Relaxed crystal structures

CrReO4 (Cmmm), relaxed in r2SCAN+U:
{"group": "Cmmm", "cell": {"a": 6.426, "b": 6.648, "c": 2.938}, "sites": [["Cr", "2a", 0, 0, 0], ["Re", "2c", 0.5, 0, 0.5], ["O", "4h", 0.2034, 0, 0.5], ["O", "4i", 0, 0.2975, 0]]}
